Relaxed structures: ScSH

In ScSH, one Sc atom in 8 was replaced by Y, Zr or Cd. All runs used one cell of 24 atoms, in which the atoms and the lattice relaxed.

ScSH (P-6m2), relaxed in r2SCAN (our DFT code):
{"group": "P-6m2", "cell": {"a": 3.5, "c": 3.524}, "sites": [["H", "1e", "2/3", "1/3", 0], ["S", "1d", "1/3", "2/3", 0.5], ["Sc", "1a", 0, 0, 0]]}

ScSH (P-6m2), relaxed in r2SCAN-L (VASP):
{"group": "P-6m2", "cell": {"a": 3.494, "c": 3.519}, "sites": [["H", "1e", "2/3", "1/3", 0], ["S", "1b", 0, 0, 0.5], ["Sc", "1c", "1/3", "2/3", 0]]}

Y substituting for Sc in ScSH (P-6m2), 1 in 8, relaxed in r2SCAN (our DFT code):
{"group": "P-6m2", "cell": {"a": 7.065, "c": 7.114}, "sites": [["H", "1c", "1/3", "2/3", 0], ["H", "1d", "1/3", "2/3", 0.5], ["H", "3j", 0.3485, 0.1742, 0], ["H", "3k", 0.332, 0.166, 0.5], ["S", "2i", "2/3", "1/3", 0.2523], ["S", "6n", 0.1693, 0.3385, 0.2536], ["Sc", "1b", 0, 0, 0.5], ["Sc", "3j", 0.5005, 0.0009, 0], ["Sc", "3k", 0.0005, 0.5003, 0.5], ["Y", "1a", 0, 0, 0]]}

Y substituting for Sc in ScSH (P-6m2), 1 in 8, relaxed in PBEsol (our DFT code):
{"group": "P-6m2", "cell": {"a": 6.992, "c": 6.989}, "sites": [["H", "1c", "1/3", "2/3", 0], ["H", "1d", "1/3", "2/3", 0.5], ["H", "3j", 0.3481, 0.1741, 0], ["H", "3k", 0.3323, 0.1661, 0.5], ["S", "2i", "2/3", "1/3", 0.2519], ["S", "6n", 0.1695, 0.339, 0.2538], ["Sc", "1b", 0, 0, 0.5], ["Sc", "3j", 0.5002, 0.0005, 0], ["Sc", "3k", 0.0003, 0.5001, 0.5], ["Y", "1a", 0, 0, 0]]}

Y substituting for Sc in ScSH (P-6m2), 1 in 8, relaxed in r2SCAN-L (VASP):
{"group": "P-6m2", "cell": {"a": 7.052, "c": 7.102}, "sites": [["H", "1c", "1/3", "2/3", 0], ["H", "1d", "1/3", "2/3", 0.5], ["H", "3j", 0.3481, 0.1741, 0], ["H", "3k", 0.332, 0.166, 0.5], ["S", "2i", "2/3", "1/3", 0.2522], ["S", "6n", 0.1692, 0.3385, 0.2535], ["Sc", "1b", 0, 0, 0.5], ["Sc", "3j", 0.5004, 0.0008, 0], ["Sc", "3k", 0.0004, 0.5002, 0.5], ["Y", "1a", 0, 0, 0]]}

Zr substituting for Sc in ScSH (P-6m2), 1 in 8, relaxed in r2SCAN (our DFT code):
{"group": "P-6m2", "cell": {"a": 7.019, "c": 7.044}, "sites": [["H", "1c", "1/3", "2/3", 0], ["H", "1d", "1/3", "2/3", 0.5], ["H", "3j", 0.3283, 0.1642, 0], ["H", "3k", 0.3331, 0.1666, 0.5], ["S", "2i", "2/3", "1/3", 0.2481], ["S", "6n", 0.1666, 0.3331, 0.2489], ["Sc", "1b", 0, 0, 0.5], ["Sc", "3j", 0.0018, 0.5009, 0], ["Sc", "3k", 0.5015, 0.003, 0.5], ["Zr", "1a", 0, 0, 0]]}

Zr substituting for Sc in ScSH (P-6m2), 1 in 8, relaxed in PBEsol (our DFT code):
{"group": "P-6m2", "cell": {"a": 6.948, "c": 6.918}, "sites": [["H", "1c", "1/3", "2/3", 0], ["H", "1d", "1/3", "2/3", 0.5], ["H", "3j", 0.3307, 0.1654, 0], ["H", "3k", 0.3329, 0.1664, 0.5], ["S", "2i", "2/3", "1/3", 0.2485], ["S", "6n", 0.1668, 0.3336, 0.2493], ["Sc", "1b", 0, 0, 0.5], ["Sc", "3j", 0.0014, 0.5007, 0], ["Sc", "3k", 0.5014, 0.0028, 0.5], ["Zr", "1a", 0, 0, 0]]}

Zr substituting for Sc in ScSH (P-6m2), 1 in 8, relaxed in r2SCAN-L (VASP):
{"group": "P-6m2", "cell": {"a": 7.008, "c": 7.038}, "sites": [["H", "1c", "1/3", "2/3", 0], ["H", "1d", "1/3", "2/3", 0.5], ["H", "3j", 0.3288, 0.1644, 0], ["H", "3k", 0.3331, 0.1665, 0.5], ["S", "2i", "2/3", "1/3", 0.248], ["S", "6n", 0.1667, 0.3333, 0.2491], ["Sc", "1b", 0, 0, 0.5], ["Sc", "3j", 0.0016, 0.5008, 0], ["Sc", "3k", 0.5014, 0.0028, 0.5], ["Zr", "1a", 0, 0, 0]]}

Cd substituting for Sc in ScSH (P-6m2), 1 in 8, spin-polarized, relaxed in r2SCAN (our DFT code):
{"group": "P-6m2", "cell": {"a": 7.065, "c": 7.088}, "sites": [["Cd", "1a", 0, 0, 0], ["H", "1c", "1/3", "2/3", 0], ["H", "1d", "1/3", "2/3", 0.5], ["H", "3j", 0.3473, 0.1736, 0], ["H", "3k", 0.3336, 0.1668, 0.5], ["S", "2i", "2/3", "1/3", 0.2501], ["S", "6n", 0.1708, 0.3416, 0.2581], ["Sc", "1b", 0, 0, 0.5], ["Sc", "3j", 0.0004, 0.5002, 0], ["Sc", "3k", 0.5007, 0.0015, 0.5]]}

Cd substituting for Sc in ScSH (P-6m2), 1 in 8, spin-polarized, relaxed in PBEsol (our DFT code):
{"group": "P-6m2", "cell": {"a": 6.99, "c": 6.967}, "sites": [["Cd", "1a", 0, 0, 0], ["H", "1c", "1/3", "2/3", 0], ["H", "1d", "1/3", "2/3", 0.5], ["H", "3j", 0.3447, 0.1724, 0], ["H", "3k", 0.3338, 0.1669, 0.5], ["S", "2i", "2/3", "1/3", 0.2485], ["S", "6n", 0.1712, 0.3423, 0.2582], ["Sc", "1b", 0, 0, 0.5], ["Sc", "3j", 0.0007, 0.5004, 0], ["Sc", "3k", 0.5005, 0.001, 0.5]]}

Cd substituting for Sc in ScSH (P-6m2), 1 in 8, spin-polarized, relaxed in r2SCAN-L (VASP):
{"group": "P-6m2", "cell": {"a": 7.055, "c": 7.083}, "sites": [["Cd", "1a", 0, 0, 0], ["H", "1c", "1/3", "2/3", 0], ["H", "1d", "1/3", "2/3", 0.5], ["H", "3j", 0.3469, 0.1734, 0], ["H", "3k", 0.3336, 0.1668, 0.5], ["S", "2i", "2/3", "1/3", 0.2501], ["S", "6n", 0.171, 0.342, 0.2584], ["Sc", "1b", 0, 0, 0.5], ["Sc", "3j", 0.0004, 0.5002, 0], ["Sc", "3k", 0.5007, 0.0015, 0.5]]}
